Relaxed structures from a DFT study of AlCp adsorbed on Al-terminated RuAl(100)

They can include metastable forms and reference structures, such as a clean host or a free molecule. Learned potentials proposed many of the starting structures, and made any amorphous part.

A slab (Al49C5H5Ru36), relaxed in rev-vdW-DF2 with the first 48 atoms held:
95
Lattice="10.7907 0 0 -4.1503 9.9606 0 0 0 27.5" pbc="T T F"
Al 0 0 6
Al 4.15 0.83 6
Al 8.3 1.66 6
Al 1.66 2.49 6
Al 5.81 3.32 6
Al -0.83 4.15 6
Al 3.32 4.98 6
Al 7.471 5.81 6
Al 0.83 6.64 6
Al 4.98 7.471 6
Al -1.66 8.3 6
Al 2.49 9.131 6
Ru 2.075 0.415 7.496
Ru 6.225 1.245 7.496
Ru -0.415 2.075 7.496
Ru 3.735 2.905 7.496
Ru 7.886 3.735 7.496
Ru 1.245 4.565 7.496
Ru 5.395 5.395 7.496
Ru -1.245 6.225 7.496
Ru 2.905 7.056 7.496
Ru 7.055 7.886 7.496
Ru 0.415 8.716 7.496
Ru 4.565 9.546 7.496
Al 0 0 8.993
Al 4.15 0.83 8.993
Al 8.3 1.66 8.993
Al 1.66 2.49 8.993
Al 5.81 3.32 8.993
Al -0.83 4.15 8.993
Al 3.32 4.98 8.993
Al 7.471 5.81 8.993
Al 0.83 6.64 8.993
Al 4.98 7.471 8.993
Al -1.66 8.3 8.993
Al 2.49 9.131 8.993
Ru 2.075 0.415 10.489
Ru 6.225 1.245 10.489
Ru -0.415 2.075 10.489
Ru 3.735 2.905 10.489
Ru 7.886 3.735 10.489
Ru 1.245 4.565 10.489
Ru 5.395 5.395 10.489
Ru -1.245 6.225 10.489
Ru 2.905 7.056 10.489
Ru 7.055 7.886 10.489
Ru 0.415 8.716 10.489
Ru 4.565 9.546 10.489
Al 1.674 2.497 11.946
Al 3.319 4.965 11.946
Al 4.981 7.486 11.946
Al 6.627 9.954 11.946
Al 4.166 0.826 11.984
Al 8.285 1.664 11.984
Al 5.82 3.307 11.984
Al -0.829 4.153 11.952
Al 7.473 5.812 11.952
Al 0.828 6.638 11.952
Al -1.661 8.298 11.952
Al 2.481 9.144 11.984
Ru 2.043 0.408 13.497
Ru -0.383 2.082 13.497
Ru 3.768 2.883 13.512
Ru 7.877 3.723 13.526
Ru 1.251 4.561 13.532
Ru 5.389 5.428 13.497
Ru -1.245 6.225 13.504
Ru 2.911 7.023 13.497
Ru 7.05 7.889 13.531
Ru 0.423 8.728 13.525
Ru 4.532 9.568 13.511
Ru 6.226 1.245 14.204
Al 1.687 2.503 14.774
Al -0.832 4.165 14.775
Al 3.319 4.951 14.774
Al 7.486 5.814 14.774
Al 0.815 6.637 14.775
Al 4.982 7.5 14.774
Al -1.658 8.285 14.774
Al 6.614 9.948 14.774
Al 3.939 0.78 14.859
Al 8.512 1.709 14.858
Al 5.775 3.534 14.858
Al 2.526 8.917 14.859
Al 6.227 1.245 16.534
H 4.259 0.066 18.419
C 6.504 0.072 18.44
C 5.19 0.628 18.447
H 8.521 1.058 18.409
C 7.437 1.151 18.44
C 6.7 2.371 18.447
H 4.49 2.759 18.416
H 7.123 3.372 18.409
H 2.6 8.973 18.415
C 5.313 2.048 18.451

A slab (Al49C5H5Ru36), relaxed in rev-vdW-DF2 with the first 48 atoms held:
95
Lattice="10.7907 0 0 -4.1503 9.9606 0 0 0 27.5" pbc="T T F"
Al 0 0 6
Al 4.15 0.83 6
Al 8.3 1.66 6
Al 1.66 2.49 6
Al 5.81 3.32 6
Al -0.83 4.15 6
Al 3.32 4.98 6
Al 7.471 5.81 6
Al 0.83 6.64 6
Al 4.98 7.471 6
Al -1.66 8.3 6
Al 2.49 9.131 6
Ru 2.075 0.415 7.496
Ru 6.225 1.245 7.496
Ru -0.415 2.075 7.496
Ru 3.735 2.905 7.496
Ru 7.886 3.735 7.496
Ru 1.245 4.565 7.496
Ru 5.395 5.395 7.496
Ru -1.245 6.225 7.496
Ru 2.905 7.056 7.496
Ru 7.055 7.886 7.496
Ru 0.415 8.716 7.496
Ru 4.565 9.546 7.496
Al 0 0 8.993
Al 4.15 0.83 8.993
Al 8.3 1.66 8.993
Al 1.66 2.49 8.993
Al 5.81 3.32 8.993
Al -0.83 4.15 8.993
Al 3.32 4.98 8.993
Al 7.471 5.81 8.993
Al 0.83 6.64 8.993
Al 4.98 7.471 8.993
Al -1.66 8.3 8.993
Al 2.49 9.131 8.993
Ru 2.075 0.415 10.489
Ru 6.225 1.245 10.489
Ru -0.415 2.075 10.489
Ru 3.735 2.905 10.489
Ru 7.886 3.735 10.489
Ru 1.245 4.565 10.489
Ru 5.395 5.395 10.489
Ru -1.245 6.225 10.489
Ru 2.905 7.056 10.489
Ru 7.055 7.886 10.489
Ru 0.415 8.716 10.489
Ru 4.565 9.546 10.489
Al 8.299 1.645 11.946
Al -0.829 4.166 11.946
Al 0.816 6.633 11.946
Al 2.504 9.137 11.946
Al 4.151 0.833 11.952
Al 1.662 2.492 11.952
Al 5.808 3.318 11.952
Al 3.319 4.978 11.952
Al 7.461 5.823 11.984
Al 4.996 7.467 11.984
Al -1.676 8.304 11.984
Al -4.141 9.948 11.984
Ru 2.067 0.403 13.525
Ru 6.231 1.241 13.532
Ru -0.421 2.108 13.497
Ru 3.735 2.905 13.504
Ru 7.891 3.703 13.497
Ru 1.239 4.569 13.532
Ru 5.404 5.408 13.526
Ru -1.278 6.247 13.511
Ru 2.873 7.048 13.497
Ru 0.448 8.723 13.497
Ru 4.598 9.524 13.511
Ru 7.055 7.886 14.203
Al 4.148 0.845 14.774
Al 8.299 1.63 14.774
Al 1.675 2.494 14.774
Al 5.795 3.316 14.774
Al -0.829 4.18 14.774
Al 3.322 4.965 14.775
Al 0.803 6.628 14.774
Al 2.517 9.143 14.774
Al -0.035 0.214 14.859
Al 7.506 5.596 14.858
Al 4.769 7.421 14.858
Al -1.449 8.35 14.858
Al 7.056 7.886 16.533
H 0.198 0.209 18.413
H 5.886 5.9 18.413
H -2.214 6.154 18.411
C 7.857 6.97 18.446
C 5.873 8.143 18.445
C -2.622 8.36 18.439
H 4.811 8.38 18.414
H -1.624 8.793 18.411
C 6.941 9.087 18.439
C 6.439 6.836 18.45

A slab (Al49C5H5Ru36), relaxed in rev-vdW-DF2 with the first 48 atoms held:
95
Lattice="10.7907 0 0 -4.1503 9.9606 0 0 0 27.5" pbc="T T F"
Al 0 0 6
Al 4.15 0.83 6
Al 8.3 1.66 6
Al 1.66 2.49 6
Al 5.81 3.32 6
Al -0.83 4.15 6
Al 3.32 4.98 6
Al 7.471 5.81 6
Al 0.83 6.64 6
Al 4.98 7.471 6
Al -1.66 8.3 6
Al 2.49 9.131 6
Ru 2.075 0.415 7.496
Ru 6.225 1.245 7.496
Ru -0.415 2.075 7.496
Ru 3.735 2.905 7.496
Ru 7.886 3.735 7.496
Ru 1.245 4.565 7.496
Ru 5.395 5.395 7.496
Ru -1.245 6.225 7.496
Ru 2.905 7.056 7.496
Ru 7.055 7.886 7.496
Ru 0.415 8.716 7.496
Ru 4.565 9.546 7.496
Al 0 0 8.993
Al 4.15 0.83 8.993
Al 8.3 1.66 8.993
Al 1.66 2.49 8.993
Al 5.81 3.32 8.993
Al -0.83 4.15 8.993
Al 3.32 4.98 8.993
Al 7.471 5.81 8.993
Al 0.83 6.64 8.993
Al 4.98 7.471 8.993
Al -1.66 8.3 8.993
Al 2.49 9.131 8.993
Ru 2.075 0.415 10.489
Ru 6.225 1.245 10.489
Ru -0.415 2.075 10.489
Ru 3.735 2.905 10.489
Ru 7.886 3.735 10.489
Ru 1.245 4.565 10.489
Ru 5.395 5.395 10.489
Ru -1.245 6.225 10.489
Ru 2.905 7.056 10.489
Ru 7.055 7.886 10.489
Ru 0.415 8.716 10.489
Ru 4.565 9.546 10.489
Al 10.785 -0.001 11.971
Al 4.146 0.833 11.966
Al 8.303 1.66 11.969
Al 1.66 2.49 11.969
Al 5.811 3.317 11.969
Al -0.831 4.15 11.969
Al 3.32 4.985 11.969
Al 7.47 5.81 11.969
Al 0.83 6.638 11.967
Al 4.983 7.47 11.969
Al -1.658 8.301 11.967
Al 2.493 9.131 11.971
Ru 2.072 0.416 13.534
Ru 6.227 1.232 13.517
Ru -0.416 2.076 13.533
Ru 3.732 2.91 13.532
Ru 7.886 3.735 13.535
Ru 1.243 4.565 13.532
Ru 5.397 5.392 13.536
Ru -1.244 6.223 13.533
Ru 2.903 7.069 13.521
Ru 7.058 7.885 13.532
Ru 0.427 8.72 13.509
Ru 4.55 9.541 13.539
Al 4.16 0.826 14.788
Al 8.293 1.654 14.796
Al 1.66 2.49 14.799
Al 5.812 3.302 14.788
Al -0.83 4.149 14.801
Al 3.315 4.997 14.789
Al 7.47 5.812 14.798
Al 0.839 6.654 14.794
Al 4.975 7.47 14.795
Al -1.643 8.303 14.78
Al 6.628 9.958 14.79
Al 2.493 9.13 14.897
Al 1.872 9.096 17.476
H -1.043 9.604 17.919
H -0.154 7.105 18.424
C -0.164 9.344 18.505
C 0.305 8.028 18.771
C 4.889 0.303 19.109
H 4.818 1.387 19.064
C 1.494 8.134 19.548
C 1.761 9.515 19.758
H 2.104 7.305 19.894
H 2.614 9.927 20.289

A slab (Al49C5H5Ru36), relaxed in rev-vdW-DF2 with the first 48 atoms held:
95
Lattice="10.7907 0 0 -4.1503 9.9606 0 0 0 27.5" pbc="T T F"
Al 0 0 6
Al 4.15 0.83 6
Al 8.3 1.66 6
Al 1.66 2.49 6
Al 5.81 3.32 6
Al -0.83 4.15 6
Al 3.32 4.98 6
Al 7.471 5.81 6
Al 0.83 6.64 6
Al 4.98 7.471 6
Al -1.66 8.3 6
Al 2.49 9.131 6
Ru 2.075 0.415 7.496
Ru 6.225 1.245 7.496
Ru -0.415 2.075 7.496
Ru 3.735 2.905 7.496
Ru 7.886 3.735 7.496
Ru 1.245 4.565 7.496
Ru 5.395 5.395 7.496
Ru -1.245 6.225 7.496
Ru 2.905 7.056 7.496
Ru 7.055 7.886 7.496
Ru 0.415 8.716 7.496
Ru 4.565 9.546 7.496
Al 0 0 8.993
Al 4.15 0.83 8.993
Al 8.3 1.66 8.993
Al 1.66 2.49 8.993
Al 5.81 3.32 8.993
Al -0.83 4.15 8.993
Al 3.32 4.98 8.993
Al 7.471 5.81 8.993
Al 0.83 6.64 8.993
Al 4.98 7.471 8.993
Al -1.66 8.3 8.993
Al 2.49 9.131 8.993
Ru 2.075 0.415 10.489
Ru 6.225 1.245 10.489
Ru -0.415 2.075 10.489
Ru 3.735 2.905 10.489
Ru 7.886 3.735 10.489
Ru 1.245 4.565 10.489
Ru 5.395 5.395 10.489
Ru -1.245 6.225 10.489
Ru 2.905 7.056 10.489
Ru 7.055 7.886 10.489
Ru 0.415 8.716 10.489
Ru 4.565 9.546 10.489
Al 4.145 0.829 11.97
Al 8.296 1.663 11.965
Al 1.662 2.49 11.968
Al 5.81 3.32 11.968
Al -0.829 4.148 11.969
Al 3.32 4.981 11.969
Al 7.47 5.815 11.97
Al 0.83 6.64 11.969
Al 4.981 7.469 11.968
Al -1.658 8.299 11.969
Al 2.493 9.131 11.969
Al -4.148 9.959 11.971
Ru 2.062 0.411 13.532
Ru 6.22 1.246 13.533
Ru -0.414 2.062 13.514
Ru 3.734 2.907 13.532
Ru 7.883 3.739 13.533
Ru 1.247 4.565 13.535
Ru 5.394 5.396 13.532
Ru -1.243 6.222 13.533
Ru 2.906 7.054 13.535
Ru 7.054 7.899 13.531
Ru 0.419 8.715 13.533
Ru 4.578 9.549 13.513
Al 4.136 0.828 14.79
Al 8.308 1.654 14.78
Al 1.652 2.481 14.797
Al 5.809 3.321 14.798
Al -0.827 4.133 14.786
Al 3.322 4.979 14.801
Al 7.467 5.825 14.79
Al 0.829 6.641 14.798
Al 4.986 7.482 14.797
Al -1.663 8.302 14.795
Al 2.507 9.135 14.785
Al -4.146 9.957 14.896
Al 10.28 0.324 17.483
H 8.174 2.425 17.878
H 3.31 9.835 18.405
C 8.741 1.712 18.475
C 8.363 0.37 18.757
H -0.222 2.879 19.039
C -0.789 1.953 19.09
C 5.237 9.744 19.552
C 10.397 0.762 19.761
H 5.255 8.719 19.913
H 0.535 0.616 20.307

A slab (Al49C5H5Ru36), relaxed in rev-vdW-DF2 with the first 48 atoms held:
95
Lattice="10.7907 0 0 -4.1503 9.9606 0 0 0 27.5" pbc="T T F"
Al 0 0 6
Al 4.15 0.83 6
Al 8.3 1.66 6
Al 1.66 2.49 6
Al 5.81 3.32 6
Al -0.83 4.15 6
Al 3.32 4.98 6
Al 7.471 5.81 6
Al 0.83 6.64 6
Al 4.98 7.471 6
Al -1.66 8.3 6
Al 2.49 9.131 6
Ru 2.075 0.415 7.496
Ru 6.225 1.245 7.496
Ru -0.415 2.075 7.496
Ru 3.735 2.905 7.496
Ru 7.886 3.735 7.496
Ru 1.245 4.565 7.496
Ru 5.395 5.395 7.496
Ru -1.245 6.225 7.496
Ru 2.905 7.056 7.496
Ru 7.055 7.886 7.496
Ru 0.415 8.716 7.496
Ru 4.565 9.546 7.496
Al 0 0 8.993
Al 4.15 0.83 8.993
Al 8.3 1.66 8.993
Al 1.66 2.49 8.993
Al 5.81 3.32 8.993
Al -0.83 4.15 8.993
Al 3.32 4.98 8.993
Al 7.471 5.81 8.993
Al 0.83 6.64 8.993
Al 4.98 7.471 8.993
Al -1.66 8.3 8.993
Al 2.49 9.131 8.993
Ru 2.075 0.415 10.489
Ru 6.225 1.245 10.489
Ru -0.415 2.075 10.489
Ru 3.735 2.905 10.489
Ru 7.886 3.735 10.489
Ru 1.245 4.565 10.489
Ru 5.395 5.395 10.489
Ru -1.245 6.225 10.489
Ru 2.905 7.056 10.489
Ru 7.055 7.886 10.489
Ru 0.415 8.716 10.489
Ru 4.565 9.546 10.489
Al 0.001 0.015 11.946
Al 1.646 2.483 11.946
Al 3.334 4.987 11.946
Al 4.979 7.455 11.946
Al 4.149 0.827 11.952
Al 8.291 1.673 11.984
Al 5.826 3.317 11.984
Al -0.846 4.154 11.984
Al 7.48 5.798 11.984
Al 0.831 6.643 11.952
Al -1.658 8.303 11.952
Al 2.488 9.128 11.952
Ru 2.069 0.419 13.532
Ru 6.233 1.257 13.525
Ru -0.448 2.097 13.511
Ru 3.703 2.898 13.496
Ru 1.277 4.572 13.497
Ru 5.428 5.373 13.511
Ru -1.254 6.213 13.526
Ru 2.911 7.051 13.531
Ru 7.05 7.918 13.497
Ru 0.415 8.715 13.504
Ru 4.571 9.512 13.496
Ru 7.885 3.735 14.203
Al 0.001 0.029 14.774
Al 4.153 0.815 14.775
Al 1.633 2.477 14.774
Al 3.347 4.993 14.774
Al 0.828 6.655 14.774
Al 4.979 7.44 14.774
Al -1.645 8.304 14.775
Al 2.475 9.127 14.774
Al 8.336 1.445 14.857
Al 5.599 3.271 14.858
Al -0.619 4.2 14.858
Al 7.435 6.023 14.859
Al 7.884 3.729 16.533
H 7.589 1.431 18.392
C 7.729 2.509 18.431
H -0.829 2.726 18.41
C 8.98 3.192 18.447
H 5.623 3.288 18.401
C 6.692 3.488 18.432
C 7.304 4.777 18.448
H -1.326 5.383 18.431
H 6.783 5.731 18.425
C 8.717 4.592 18.458

A slab (Al49C5H5Ru36), relaxed in rev-vdW-DF2 with the first 48 atoms held:
95
Lattice="10.7907 0 0 -4.1503 9.9606 0 0 0 27.5" pbc="T T F"
Al 0 0 6
Al 4.15 0.83 6
Al 8.3 1.66 6
Al 1.66 2.49 6
Al 5.81 3.32 6
Al -0.83 4.15 6
Al 3.32 4.98 6
Al 7.471 5.81 6
Al 0.83 6.64 6
Al 4.98 7.471 6
Al -1.66 8.3 6
Al 2.49 9.131 6
Ru 2.075 0.415 7.496
Ru 6.225 1.245 7.496
Ru -0.415 2.075 7.496
Ru 3.735 2.905 7.496
Ru 7.886 3.735 7.496
Ru 1.245 4.565 7.496
Ru 5.395 5.395 7.496
Ru -1.245 6.225 7.496
Ru 2.905 7.056 7.496
Ru 7.055 7.886 7.496
Ru 0.415 8.716 7.496
Ru 4.565 9.546 7.496
Al 0 0 8.993
Al 4.15 0.83 8.993
Al 8.3 1.66 8.993
Al 1.66 2.49 8.993
Al 5.81 3.32 8.993
Al -0.83 4.15 8.993
Al 3.32 4.98 8.993
Al 7.471 5.81 8.993
Al 0.83 6.64 8.993
Al 4.98 7.471 8.993
Al -1.66 8.3 8.993
Al 2.49 9.131 8.993
Ru 2.075 0.415 10.489
Ru 6.225 1.245 10.489
Ru -0.415 2.075 10.489
Ru 3.735 2.905 10.489
Ru 7.886 3.735 10.489
Ru 1.245 4.565 10.489
Ru 5.395 5.395 10.489
Ru -1.245 6.225 10.489
Ru 2.905 7.056 10.489
Ru 7.055 7.886 10.489
Ru 0.415 8.716 10.489
Ru 4.565 9.546 10.489
Al 1.661 2.506 11.946
Al 3.306 4.973 11.946
Al 4.994 7.477 11.946
Al 6.639 9.945 11.946
Al 4.152 0.832 11.952
Al 8.299 1.658 11.952
Al 5.809 3.317 11.952
Al -0.839 4.163 11.984
Al 7.486 5.807 11.984
Al 0.815 6.644 11.984
Al -1.651 8.288 11.984
Al 2.491 9.133 11.952
Ru 2.069 0.448 13.497
Ru 6.225 1.245 13.504
Ru -0.409 2.043 13.497
Ru 3.729 2.909 13.532
Ru 7.894 3.748 13.525
Ru 1.212 4.587 13.511
Ru 5.363 5.388 13.497
Ru 2.938 7.063 13.497
Ru 7.088 7.863 13.511
Ru 0.407 8.703 13.526
Ru 4.571 9.542 13.532
Ru -1.245 6.225 14.205
Al 4.165 0.834 14.775
Al 8.285 1.656 14.774
Al 1.662 2.52 14.774
Al 5.813 3.305 14.774
Al 3.293 4.968 14.774
Al 5.007 7.483 14.774
Al 2.488 9.146 14.774
Al 6.639 9.931 14.774
Al -0.795 3.936 14.859
Al 7.259 5.761 14.859
Al 1.041 6.69 14.858
Al -1.696 8.514 14.859
Al -1.245 6.225 16.535
H -1.237 3.93 18.415
C -1.237 5.017 18.442
H 0.949 5.522 18.414
H 7.365 5.518 18.416
C -2.392 5.855 18.442
C -0.086 5.857 18.448
C -1.951 7.211 18.448
H -2.591 8.089 18.416
H 0.111 8.091 18.415
C -0.527 7.211 18.452
